Relaxed surfaces of Ba5As3O (I4/mcm)

Miller indices refer to the conventional cell with roughly a = 8.8 Å, c = 15.7 Å. A slab's termination, or an adsorbate's site, needn't be the most stable one. Unless it was free, the lattice is the bulk crystal's, which may come from another functional.

A (114) slab (24 As, 40 Ba and 8 O atoms, net moment 0.9 μB), relaxed in r2SCAN+rVV10 with the first 30 atoms held:
72
Lattice="12.295 0 0 6.1475 14.4905 0 0 0 29.3775" pbc="T T F"
Ba 3.074 6.12 12.347
As 9.221 10.361 12.296
Ba 7.276 0.918 12.747
Ba 11.167 0.918 12.747
As 6.148 4.345 13.062
As 12.295 4.345 13.062
Ba 6.148 11.59 13.062
Ba 12.295 11.59 13.062
Ba 7.276 7.771 13.377
Ba 11.167 7.771 13.377
Ba 3.074 2.569 13.777
As 15.369 12.818 13.828
Ba 15.369 9.422 14.407
O 3.074 6.953 14.689
O 9.221 6.953 14.689
As 7.595 14.198 14.689
As 10.847 14.198 14.689
Ba 9.221 4.484 14.971
As 9.221 1.087 15.549
Ba 9.221 11.336 15.601
Ba 5.019 6.135 16
Ba 13.423 6.135 16
Ba 6.148 2.315 16.315
Ba 12.295 2.315 16.315
As 6.148 9.561 16.315
As 12.295 9.561 16.315
Ba 13.423 12.987 16.63
Ba 17.314 12.987 16.63
Ba 9.221 7.785 17.03
As 3.074 3.544 17.082
Ba 9.221 13.623 8.15
O 9.221 11.451 8.44
As 3.074 4.753 9.194
Ba 9.221 0.4 9.261
Ba 5.858 6.49 9.642
Ba 12.584 6.49 9.642
Ba 7.404 10.191 9.561
Ba 11.039 10.191 9.561
As 9.221 7.052 9.828
As 6.141 13.602 10.058
As 12.301 13.602 10.058
Ba 1.103 2.53 10.28
Ba 5.044 2.53 10.28
Ba 15.369 11.252 10.607
O 9.221 1.802 11.139
O 3.074 1.703 11.402
Ba 9.221 4.306 11.425
As 5.007 8.926 11.457
As 13.436 8.926 11.457
Ba 9.221 13.648 11.818
Ba 3.074 0.105 17.538
Ba 15.369 9.548 17.969
O 15.369 12.109 17.986
As 7.923 4.815 18.094
As 10.52 4.815 18.094
O 9.221 12.201 18.121
As 3.074 5.626 18.606
Ba 9.221 1.831 18.768
Ba 7.15 11.241 19.178
Ba 11.293 11.241 19.178
As 6.107 0.282 19.256
As 12.336 0.282 19.256
Ba 5.049 3.278 19.995
Ba 13.394 3.278 19.995
Ba 6.489 7.453 20.006
Ba 11.953 7.453 20.006
As 9.221 9.014 20.213
Ba 15.369 12.695 20.353
O 3.074 2.2 20.911
As 4.302 9.765 20.903
As 14.141 9.765 20.903
Ba 9.221 14.43 21.089

A (102) slab (48 As, 80 Ba and 16 O atoms), relaxed in r2SCAN+rVV10 with the first 68 atoms held:
144
Lattice="17.3878 0 0 0 23.1855 0 0 0 26.0387" pbc="T T F"
Ba 1.376 2.893 10.776
Ba 10.07 2.893 10.776
As 1.15 6.301 10.821
As 9.844 6.301 10.821
As 7.544 17.894 10.821
As 16.238 17.894 10.821
Ba 2.971 9.181 11.332
Ba 11.665 9.181 11.332
Ba 5.723 20.773 11.332
Ba 14.417 20.773 11.332
Ba 4.347 5.439 11.582
Ba 13.041 5.439 11.582
As 0 11.235 11.582
O 4.347 11.235 11.582
As 8.694 11.235 11.582
O 13.041 11.235 11.582
Ba 4.347 17.031 11.582
Ba 13.041 17.031 11.582
As 0 22.828 11.582
O 4.347 22.828 11.582
As 8.694 22.828 11.582
O 13.041 22.828 11.582
Ba 5.723 1.697 11.831
Ba 14.417 1.697 11.831
Ba 2.971 13.289 11.831
Ba 11.665 13.289 11.831
As 7.544 4.576 12.342
As 16.238 4.576 12.342
As 1.15 16.169 12.342
As 9.844 16.169 12.342
Ba 7.318 7.984 12.388
Ba 16.012 7.984 12.388
Ba 1.376 19.577 12.388
Ba 10.07 19.577 12.388
As 3.197 3.041 13.697
As 11.891 3.041 13.697
Ba 5.723 11.226 13.651
Ba 14.417 11.226 13.651
As 5.497 14.634 13.697
As 14.191 14.634 13.697
Ba 2.971 22.819 13.651
Ba 11.665 22.819 13.651
Ba 1.376 5.921 14.208
Ba 10.07 5.921 14.208
Ba 7.318 17.513 14.208
Ba 16.012 17.513 14.208
Ba 0 2.179 14.457
Ba 8.694 2.179 14.457
O 0 7.975 14.457
As 4.347 7.975 14.457
O 8.694 7.975 14.457
As 13.041 7.975 14.457
Ba 0 13.771 14.457
Ba 8.694 13.771 14.457
O 0 19.568 14.457
As 4.347 19.568 14.457
O 8.694 19.568 14.457
As 13.041 19.568 14.457
Ba 1.376 10.029 14.706
Ba 10.07 10.029 14.706
Ba 7.318 21.622 14.706
Ba 16.012 21.622 14.706
As 5.497 1.316 15.218
As 14.191 1.316 15.218
As 3.197 12.909 15.218
As 11.891 12.909 15.218
Ba 2.971 16.317 15.263
Ba 11.665 16.317 15.263
Ba 5.484 18.4 7.92
Ba 14.178 18.4 7.92
As 6.112 21.466 7.933
As 14.806 21.466 7.933
Ba 7.112 1.331 7.971
Ba 15.806 1.331 7.971
Ba 3.033 5.87 8.025
Ba 11.727 5.87 8.025
As 3.371 9.224 8.141
As 12.064 9.224 8.141
Ba 1.854 12.689 8.145
Ba 10.548 12.689 8.145
O 8.572 3.061 8.761
O 17.266 3.061 8.761
O 0.387 14.31 8.764
O 9.081 14.31 8.764
Ba 1.494 16.517 9.013
Ba 10.187 16.517 9.013
As 4.463 3.198 9.106
As 13.157 3.198 9.106
Ba 7.265 4.995 9.069
Ba 15.959 4.995 9.069
Ba 0.176 8.922 9.081
Ba 8.87 8.922 9.081
As 4.286 14.556 9.107
As 12.98 14.556 9.107
As 5.331 7.976 9.206
As 14.025 7.976 9.206
Ba 0.115 20.635 9.173
Ba 8.809 20.635 9.173
Ba 3.439 22.744 9.286
Ba 12.133 22.744 9.286
Ba 5.579 11.391 9.469
Ba 14.273 11.391 9.469
As 3.101 19.367 9.595
As 11.795 19.367 9.595
Ba 7.409 14.527 10.557
Ba 16.102 14.527 10.557
Ba 5.632 4.683 15.481
Ba 14.326 4.683 15.481
As 1.246 23.028 16.444
As 9.939 23.028 16.444
Ba 7.462 7.819 16.57
Ba 16.155 7.819 16.57
As 7.709 11.234 16.833
As 16.403 11.234 16.833
Ba 0.908 19.652 16.752
Ba 9.602 19.652 16.752
As 0.061 4.654 16.932
As 8.755 4.654 16.932
As 8.578 16.012 16.933
As 17.272 16.012 16.933
Ba 4.232 21.761 16.866
Ba 12.926 21.761 16.866
Ba 2.853 2.693 17.025
Ba 11.547 2.693 17.025
Ba 4.171 10.288 16.957
Ba 12.865 10.288 16.957
Ba 5.776 14.215 16.97
Ba 14.47 14.215 16.97
O 3.96 4.9 17.275
O 12.654 4.9 17.275
O 4.469 16.149 17.277
O 13.163 16.149 17.277
Ba 2.493 6.521 17.894
Ba 11.187 6.521 17.894
As 0.976 9.986 17.897
As 9.67 9.986 17.897
Ba 1.314 13.34 18.014
Ba 10.008 13.34 18.014
Ba 7.557 0.81 18.118
Ba 16.251 0.81 18.118
Ba 5.929 17.879 18.068
Ba 14.623 17.879 18.068
As 6.929 20.93 18.106
As 15.622 20.93 18.106

A (103) slab (36 As, 60 Ba and 12 O atoms), relaxed in r2SCAN+rVV10 with the first 36 atoms held:
108
Lattice="15.7406 0 0 -4.8018 16.7116 0 0 0 28.5543" pbc="T T F"
Ba 7.203 2.07 12.307
Ba 4.802 10.425 12.307
Ba 1.605 8.075 12.773
Ba -0.796 16.431 12.773
As 7.272 5.416 12.89
As 4.871 13.772 12.89
Ba 13.439 2.43 13.235
Ba 11.038 10.786 13.235
O 1.733 0.498 13.409
As 0.533 4.676 13.409
O -0.668 8.854 13.409
As -1.868 13.032 13.409
Ba 4.128 4.277 13.582
Ba 1.727 12.633 13.582
As 10.169 1.726 13.928
As 7.768 10.082 13.928
Ba 13.56 6.988 14.044
Ba 11.159 15.343 14.044
Ba 9.604 7.282 14.51
Ba 7.203 15.638 14.51
Ba 5.647 7.577 14.977
Ba 3.246 15.933 14.977
As 11.439 4.483 15.093
As 9.038 12.839 15.093
Ba 1.74 1.931 15.439
Ba -0.661 10.287 15.439
As 5.335 1.533 15.612
O 4.134 5.711 15.612
As 2.934 9.889 15.612
O 1.733 14.067 15.612
Ba 8.169 3.779 15.786
Ba 5.769 12.135 15.786
As 14.336 0.793 16.131
As 11.935 9.148 16.131
Ba 1.861 6.489 16.247
Ba -0.54 14.845 16.247
Ba 0.444 0.688 7.951
Ba -1.957 9.043 7.951
Ba 9.987 5.755 8.413
Ba 7.587 14.111 8.413
As -0.375 3.564 8.51
As -2.776 11.92 8.51
Ba 6.299 0.77 8.732
Ba 3.898 9.126 8.732
O 8.025 6.581 9.061
O 5.625 14.937 9.061
Ba 12.518 2.188 9.293
Ba 10.117 10.544 9.293
As 8.958 2.736 9.414
As 6.557 11.091 9.414
As 3.114 0.206 9.543
As 0.713 8.562 9.543
Ba 6.359 4.934 9.785
Ba 3.958 13.29 9.785
Ba 2.107 5.201 9.912
Ba -0.294 13.557 9.912
As 4.072 2.358 10.501
As 1.671 10.714 10.501
Ba -1.593 5.561 10.68
Ba -3.994 13.917 10.68
As 11.589 7.864 10.813
As 9.188 16.22 10.813
Ba 7.662 8.163 10.949
Ba 5.261 16.518 10.949
O 12.656 3.689 11.164
As 4.375 7.229 11.15
O 10.256 12.045 11.164
As 1.974 15.585 11.15
Ba 0.904 1.806 11.471
Ba -1.497 10.162 11.471
Ba 10.327 4.449 11.949
Ba 7.926 12.805 11.949
Ba 14.341 4.153 16.666
Ba 11.94 12.509 16.666
Ba 11.221 1.765 17.057
Ba 8.82 10.121 17.057
As -1.217 7.49 17.46
As -3.618 15.845 17.46
As 7.885 6.783 17.606
As 5.484 15.139 17.606
O 8.98 2.48 17.864
Ba 4.9 4.644 17.932
O 6.579 10.836 17.864
Ba 2.499 13 17.932
Ba 11.318 6.365 18.077
Ba 8.917 14.721 18.077
Ba 7.404 0.593 18.308
Ba 5.003 8.949 18.308
As 1.562 3.952 18.473
As -0.839 12.308 18.473
Ba 3.663 1.077 19.169
Ba 1.262 9.433 19.169
Ba 15.096 1.353 19.322
Ba 12.695 9.709 19.322
As 2.374 6.187 19.395
As -0.027 14.542 19.395
As 12.592 3.5 19.544
As 10.191 11.856 19.544
Ba 8.8 4.061 19.702
Ba 6.4 12.417 19.702
O 11.025 8.026 19.924
O 8.624 16.382 19.924
As 6.138 2.592 20.224
Ba -0.673 5.604 20.176
As 3.737 10.948 20.224
Ba -3.074 13.96 20.176
Ba 11.392 0.457 20.449
Ba 8.991 8.813 20.449

A (213) slab (48 As, 80 Ba and 16 O atoms, net moment 2 μB), relaxed in r2SCAN+rVV10 with the first 62 atoms held:
144
Lattice="9.8285 0 0 -2.1383 38.1121 0 0 0 28.179" pbc="T T F"
Ba 5.846 4.87 11.89
Ba -0.137 23.926 11.89
As 4.061 11.489 12.133
As 7.906 30.545 12.133
As 3.044 6.794 12.222
Ba 2.275 17.49 12.215
As 6.889 25.85 12.222
Ba 6.12 36.546 12.215
Ba 4.629 0.421 12.302
Ba 8.475 19.477 12.302
Ba 2.138 3.535 12.542
Ba 7.063 13.085 12.458
Ba 5.983 22.591 12.542
Ba 1.08 32.141 12.458
Ba 1.058 13.041 12.626
Ba 4.904 32.097 12.626
Ba -0.353 6.648 12.782
Ba 3.492 25.705 12.782
As 1.233 0.276 12.862
Ba 5.846 8.636 12.87
As 5.078 19.332 12.862
Ba -0.137 27.692 12.87
As 4.061 14.637 12.951
As 7.906 33.693 12.951
Ba 8.259 2.2 13.194
Ba 2.275 21.256 13.194
O 7.053 6.51 13.316
As -0.853 16.038 13.316
O 1.069 25.566 13.316
As 2.992 35.094 13.316
Ba 2.138 9.485 14.089
Ba 5.983 28.541 14.089
As 5.13 2.931 14.863
O 7.053 12.459 14.863
As -0.853 21.987 14.863
O 1.069 31.515 14.863
Ba 5.846 16.769 14.985
Ba -0.137 35.825 14.985
As 0.216 4.333 15.228
As 4.061 23.389 15.228
Ba 8.259 10.333 15.309
As 3.044 18.693 15.317
Ba 2.275 29.389 15.309
As 6.889 37.749 15.317
Ba 4.629 12.321 15.397
Ba -1.354 31.377 15.397
Ba 3.218 5.928 15.553
Ba 2.138 15.434 15.637
Ba 7.063 24.984 15.553
Ba 5.983 34.49 15.637
Ba 7.042 5.884 15.721
Ba 1.058 24.94 15.721
Ba -0.353 18.548 15.877
Ba 3.492 37.604 15.877
Ba 2.001 1.479 15.964
As 0.216 7.48 16.046
As 1.233 12.175 15.956
Ba 5.846 20.535 15.964
As 4.061 26.536 16.046
As 5.078 31.231 15.956
Ba 8.259 14.099 16.289
Ba 2.275 33.155 16.289
Ba 6.433 4.557 8.125
O 1.208 7.607 8.775
Ba -0.161 12.129 8.921
Ba 2.428 25.755 8.911
O 4.711 26.388 8.899
Ba 3.596 31.153 8.951
As 4.024 0.104 9.145
Ba 2.413 5.561 9.065
As 5.462 7.314 9.131
Ba 6.294 24.494 9.113
As 7.046 13.734 9.182
As 2.992 17.298 9.153
As 7.808 19.08 9.211
As 1.049 32.857 9.207
As 6.913 36.371 9.161
Ba 7.122 0.937 9.326
Ba 8.746 7.543 9.33
Ba 1.018 20.249 9.319
Ba 1.024 1.109 9.518
Ba 3.535 14.16 9.637
Ba 4.804 20.145 9.566
As 4.114 2.584 9.725
Ba 6.14 10.714 9.677
Ba -0.166 15.999 9.702
Ba 7.408 33.146 9.668
Ba 3.683 34.968 9.7
As 7.806 21.536 9.842
As -0.892 26.609 9.787
Ba 0.164 29.67 9.758
Ba 2.623 9.083 10.042
O 4.907 32.782 10.02
O 1.067 13.735 10.068
Ba 5.916 28.094 10.107
As 9.001 4.126 10.192
As 3.231 23.097 10.484
Ba 5.95 16.713 10.657
Ba -0.015 35.769 10.665
As 8.967 10.056 11.638
O 7.048 0.598 11.697
O 1.067 19.69 11.674
As 2.981 29.218 11.757
As 5.141 8.807 16.422
O 7.055 18.335 16.505
As -0.845 27.969 16.541
O 1.074 37.427 16.482
Ba 8.137 2.256 17.514
Ba 2.171 21.313 17.522
As 4.891 14.928 17.695
As -0.879 33.899 17.987
Ba 2.206 9.931 18.072
O 7.055 24.29 18.111
Ba 5.498 28.942 18.136
O 3.214 5.243 18.159
As 0.316 16.489 18.337
Ba 7.957 8.355 18.421
As 9.014 11.416 18.392
Ba 4.439 3.057 18.479
Ba 0.714 4.879 18.511
Ba 8.288 22.026 18.477
Ba 4.586 23.865 18.542
Ba 1.982 27.311 18.502
As 4.007 35.441 18.454
Ba 3.318 17.88 18.613
Ba 7.098 36.916 18.661
Ba -0.624 30.483 18.849
Ba 7.103 17.776 18.86
Ba 0.999 37.088 18.853
As 1.208 1.654 19.018
As 7.073 5.168 18.972
As 0.314 18.945 18.968
As 5.129 20.727 19.026
As 1.076 24.291 18.997
As 2.66 30.711 19.048
As 4.098 37.921 19.034
Ba 1.827 13.531 19.066
Ba 5.709 32.464 19.114
Ba 4.525 6.872 19.228
O 3.411 11.637 19.28
Ba 5.694 12.27 19.268
Ba 8.283 25.896 19.258
O 6.914 30.418 19.404
Ba 1.689 33.468 20.054

A (211) slab (36 As, 60 Ba and 12 O atoms, net moment 2 μB), relaxed in r2SCAN+rVV10 with the first 46 atoms held:
108
Lattice="15.7406 0 0 2.1315 19.5411 0 0 0 28.9908" pbc="T T F"
Ba 14.185 3.9 12.144
Ba 15.251 13.67 12.144
Ba 10.143 1.697 12.645
Ba 2.401 3.606 12.611
Ba 10.399 5.515 12.577
Ba 11.209 11.467 12.645
Ba 3.467 13.377 12.611
Ba 11.465 15.286 12.577
Ba 6.357 3.312 13.078
Ba 7.423 13.083 13.078
Ba 0.674 0.064 13.269
Ba 1.74 9.835 13.269
As 4.269 0.393 13.553
O 12.672 5.278 13.553
As 5.335 10.163 13.553
O 13.738 15.049 13.553
Ba 13.439 7.632 13.77
Ba 14.504 17.403 13.77
As 13.27 1.18 13.997
As 14.336 10.951 13.997
As 10.169 8.561 14.106
As 11.235 18.331 14.106
Ba 7.203 6.95 14.495
Ba 8.269 16.721 14.495
As 4.236 5.34 14.885
As 5.302 15.11 14.885
As 15.81 2.949 14.994
As 16.876 12.72 14.994
Ba 0.967 6.268 15.221
Ba 2.033 16.039 15.221
As 9.071 3.737 15.438
O 1.733 8.622 15.438
As 10.137 13.508 15.438
O 2.799 18.393 15.438
Ba 12.665 4.065 15.722
Ba 13.731 13.836 15.722
Ba 6.982 0.817 15.913
Ba 8.048 10.588 15.913
Ba 3.197 2.433 16.346
Ba 4.262 12.204 16.346
Ba 10.939 0.524 16.38
Ba 4.006 8.385 16.414
Ba 12.005 10.294 16.38
Ba 5.072 18.156 16.414
Ba 14.895 0.23 16.847
Ba 15.961 10.001 16.847
Ba 5.778 7.116 8.372
As 7.758 9.55 8.424
Ba 6.79 16.793 8.485
Ba 10.05 7.27 8.844
Ba 1.764 8.282 9.113
Ba 2.715 17.933 9.301
Ba 8.914 12.486 9.362
Ba 8.116 3.056 9.532
O 4.102 8.376 9.587
O 5.164 18.112 9.634
Ba 4.826 10.811 9.804
Ba 3.557 1.014 9.984
As 11.269 3.446 10.157
As 0.468 1.453 10.319
As 1.575 11.24 10.319
As 6.162 14.254 10.316
As 5.099 4.542 10.376
Ba 12.984 0.73 10.529
Ba 14.47 9.68 10.899
As 7.141 5.88 11.129
As 8.16 15.628 11.118
As 11.371 8.533 11.306
Ba 9.146 19.089 11.462
O 7.782 1.876 11.602
Ba 8.103 9.328 11.6
O 8.94 11.72 11.627
As 12.191 18.219 11.727
As 16.419 6.893 11.874
Ba 4.108 7.27 11.96
As 1.8 16.429 11.968
Ba 5.165 16.926 12.081
Ba 10.306 6.745 16.91
As 13.672 7.242 17.023
Ba 11.363 16.401 17.031
As 14.793 16.778 17.117
As 3.28 5.451 17.264
O 5.558 2.254 17.389
O 6.531 11.951 17.364
Ba 7.368 14.343 17.391
Ba 6.325 4.582 17.528
As 4.1 15.138 17.685
As 7.312 8.043 17.873
As 8.33 17.79 17.861
Ba 16.742 13.991 18.092
Ba 16.096 3.4 18.461
As 10.372 19.129 18.615
As 12.872 2.676 18.672
As 9.309 9.417 18.675
As 13.896 12.431 18.672
As 2.071 0.684 18.834
Ba 9.782 3.116 19.006
Ba 10.645 12.86 19.187
O 10.308 5.559 19.356
O 11.369 15.295 19.404
Ba 5.224 1.074 19.458
Ba 6.557 11.185 19.629
Ba 12.756 5.738 19.69
Ba 13.707 15.389 19.878
Ba 5.421 16.401 20.147
Ba 8.681 6.878 20.506
As 7.713 14.121 20.566
Ba 9.693 16.555 20.619

A (213) slab (48 As, 80 Ba and 16 O atoms), relaxed in r2SCAN+rVV10 with the first 62 atoms held:
144
Lattice="9.8285 0 0 -2.1383 38.1121 0 0 0 27.4053" pbc="T T F"
As 0.216 4.333 11.359
Ba 8.259 10.333 11.441
As 4.061 23.389 11.359
Ba 2.275 29.389 11.441
Ba 4.629 12.321 11.528
Ba -1.354 31.377 11.528
Ba 3.218 5.928 11.684
Ba 7.063 24.984 11.684
Ba 2.138 15.434 11.768
Ba 5.983 34.49 11.768
Ba 7.042 5.884 11.852
Ba 1.058 24.94 11.852
Ba -0.353 18.548 12.009
Ba 3.492 37.604 12.009
Ba 2.001 1.479 12.096
As 1.233 12.175 12.088
Ba 5.846 20.535 12.096
As 5.078 31.231 12.088
As 0.216 7.48 12.178
As 4.061 26.536 12.178
Ba 8.259 14.099 12.42
Ba 2.275 33.155 12.42
As 5.13 8.881 12.542
O 7.053 18.409 12.542
As -0.853 27.937 12.542
O 1.069 37.465 12.542
Ba 8.122 2.328 13.316
Ba 2.138 21.384 13.316
O 3.207 5.302 14.089
As 5.13 14.83 14.089
O 7.053 24.358 14.089
As -0.853 33.886 14.089
Ba 2.001 9.612 14.211
Ba 5.846 28.668 14.211
Ba 4.414 3.176 14.536
As 9.027 11.536 14.544
As 0.216 16.232 14.454
Ba 8.259 22.232 14.536
As 3.044 30.592 14.544
As 4.061 35.288 14.454
Ba 0.784 5.164 14.623
Ba 4.629 24.22 14.623
Ba 3.218 17.827 14.779
Ba 7.063 36.883 14.779
Ba 8.122 8.277 14.863
Ba 7.042 17.783 14.947
Ba 2.138 27.333 14.863
Ba 1.058 36.839 14.947
Ba 5.631 11.391 15.103
Ba -0.353 30.447 15.103
As 7.216 5.018 15.183
Ba 2.001 13.378 15.191
As 1.233 24.074 15.183
Ba 5.846 32.434 15.191
As 6.199 0.323 15.272
As 0.216 19.379 15.272
Ba 4.414 6.942 15.515
Ba 8.259 25.998 15.515
As 1.285 1.724 15.637
O 3.207 11.252 15.637
As 5.13 20.78 15.637
O 7.053 30.308 15.637
O 6.873 0.183 8.141
Ba 8.434 18.645 8.148
O 0.89 19.239 8.141
Ba 2.451 37.701 8.148
Ba 5.733 4.973 8.169
Ba -0.251 24.029 8.169
Ba 2.465 17.354 8.329
Ba 6.311 36.41 8.329
As 3.158 6.608 8.428
As 8.968 10.144 8.385
As 3.965 11.922 8.443
As 7.003 25.664 8.428
As 2.985 29.2 8.385
As 7.81 30.978 8.443
Ba 7.006 13.072 8.543
Ba 1.023 32.128 8.543
Ba 0.963 12.992 8.778
Ba 4.809 32.049 8.778
Ba -0.323 6.968 8.865
Ba 5.811 8.831 8.902
Ba 3.522 26.024 8.865
Ba -0.172 27.887 8.902
As 1.254 0.372 9.007
Ba 2.287 3.474 8.981
As 5.099 19.428 9.007
Ba 6.132 22.53 8.981
As 3.968 14.375 9.077
As 7.813 33.431 9.077
O 7.026 6.577 9.271
O 1.043 25.633 9.271
Ba 8.073 1.893 9.367
Ba 2.089 20.949 9.367
As -0.616 15.937 9.706
As 3.229 34.993 9.706
Ba 2.084 9.544 9.848
Ba 5.93 28.6 9.848
O 7.049 12.536 10.915
O 1.066 31.592 10.915
As 5.129 2.971 10.991
Ba 5.895 16.756 10.989
As -0.855 22.027 10.991
Ba -0.089 35.812 10.989
As 3.083 18.659 11.486
As 6.928 37.715 11.486
Ba 8.096 14.143 16.663
Ba 2.113 33.199 16.663
As 1.247 7.665 17.241
As 5.093 26.721 17.241
Ba 7.563 2.761 17.378
O 3.168 17.144 17.382
Ba 1.58 21.817 17.378
O 7.013 36.2 17.382
Ba 4.072 1.117 17.694
As 6.116 9.218 17.694
Ba 4.419 14.965 17.7
Ba 0.679 16.737 17.746
Ba 7.917 20.173 17.694
As 0.132 28.274 17.694
Ba -1.564 34.021 17.7
Ba 4.524 35.793 17.746
Ba 9.2 10.718 17.888
Ba 3.217 29.774 17.888
Ba 1.478 4.267 18.021
Ba 3.107 10.875 18.031
Ba 5.323 23.323 18.021
Ba 6.952 29.931 18.031
As 1.174 13.543 18.244
As 6.999 17.125 18.215
As 5.019 32.599 18.244
As 1.016 36.181 18.215
As 4.754 4.452 18.278
Ba 7.849 6.265 18.345
As 6.195 11.7 18.285
As -1.23 23.508 18.278
Ba 1.865 25.321 18.345
As 0.212 30.756 18.285
Ba 4.399 18.814 18.439
Ba -1.585 37.871 18.439
O 9.034 4.192 18.633
O 3.05 23.248 18.633
Ba 3.808 7.24 19.286
Ba 7.654 26.296 19.286

A (312) slab (36 As, 60 Ba and 12 O atoms, net moment 2 μB), relaxed in r2SCAN+rVV10 with the first 46 atoms held:
108
Lattice="9.8285 0 0 5.552 22.7877 0 0 0 31.3278" pbc="T T F"
Ba 9.691 4.018 12.21
As 8.923 7.341 12.391
Ba 11.398 21.55 12.898
Ba 8.77 17.74 13.029
As 8.975 0.576 13.076
As 6.837 11.97 13.076
Ba 12.594 17.594 13.123
Ba 9.966 13.784 13.253
As 6.889 5.205 13.76
Ba 6.12 8.528 13.942
Ba 3.492 4.718 14.073
As 4.061 1.357 14.295
O 1.069 4.254 14.37
Ba 9.829 9.951 14.37
O 8.759 15.648 14.37
As 5.768 18.544 14.445
Ba 7.69 21.344 14.37
Ba 6.336 15.184 14.667
Ba 3.708 11.373 14.798
As 12.768 14.696 14.979
Ba 9.691 6.118 15.486
Ba 7.063 2.307 15.617
Ba 1.058 2.161 15.711
As 2.992 7.931 15.664
As 10.682 19.325 15.664
Ba 13.811 21.139 15.841
As 10.734 12.56 16.348
Ba 9.966 15.883 16.53
Ba 7.337 12.073 16.661
As 7.906 8.713 16.883
O 7.053 0.215 16.958
As 4.061 3.112 17.033
Ba 5.983 5.912 16.958
O 4.914 11.609 16.958
Ba 13.674 17.306 16.958
Ba 10.181 22.539 17.255
Ba 7.553 18.729 17.386
As 6.785 22.052 17.567
Ba 3.708 13.473 18.074
Ba 10.908 9.663 18.205
As 8.975 3.893 18.252
Ba 4.904 9.517 18.299
As 6.837 15.287 18.252
Ba 2.275 5.707 18.429
As 14.579 19.916 18.936
Ba 8.259 0.451 19.118
Ba 7.726 21.713 8.127
Ba 4.771 3.099 8.385
As 5.029 19.756 8.373
Ba 11.2 12.835 8.806
As 4.676 13.579 8.843
Ba 13.608 16.591 8.887
Ba 8.513 0.642 9.019
O 1.06 0.636 9.164
As 7.742 3.937 9.288
Ba 10.293 6.243 9.351
Ba 7.593 17.988 9.364
O 8.962 12.375 9.525
As 11.619 9.585 9.626
Ba 11.603 19.684 9.581
As 5.093 0.15 9.711
Ba 7.54 14.117 10.221
Ba 4.786 10.501 10.295
As 10.675 16.132 10.535
Ba 8.656 10.323 10.618
As 3.025 4.635 10.667
Ba 6.06 6.348 10.765
As 8.659 20.614 11.116
Ba 2.213 1.216 11.242
Ba 5.234 20.253 11.555
O 4.994 8.411 11.702
As 11.723 11.031 11.731
As 5.758 16.769 11.687
Ba 3.924 13.986 11.835
O 12.591 19.722 11.769
Ba 6.242 2.418 11.912
Ba 2.591 7.799 12.197
Ba 11.082 19.457 19.131
Ba 1.879 2.051 19.416
Ba 9.75 13.27 19.493
O 10.911 7.534 19.559
As 7.916 10.487 19.641
As 11.78 16.226 19.597
O 8.68 18.845 19.626
Ba 8.44 7.004 19.773
Ba 5.908 3.253 20.085
As 5.015 6.642 20.212
Ba 7.613 20.909 20.563
Ba 5.018 16.933 20.71
As 10.649 22.622 20.661
As 2.998 11.125 20.792
Ba 8.887 16.756 21.033
Ba 6.134 13.139 21.107
As 3.028 4.319 21.617
Ba 2.071 7.572 21.746
As 11.883 17.671 21.702
O 4.712 14.882 21.802
As 0.38 0.532 22.04
Ba 6.081 9.269 21.964
Ba 13.21 21.014 21.977
O 7.062 3.833 22.164
Ba 9.437 3.827 22.309
Ba 9.894 10.666 22.44
As 8.998 13.677 22.485
Ba 12.302 14.421 22.522
Ba 3.351 1.37 22.943
As 8.645 7.501 22.954
Ba 5.948 5.544 23.201
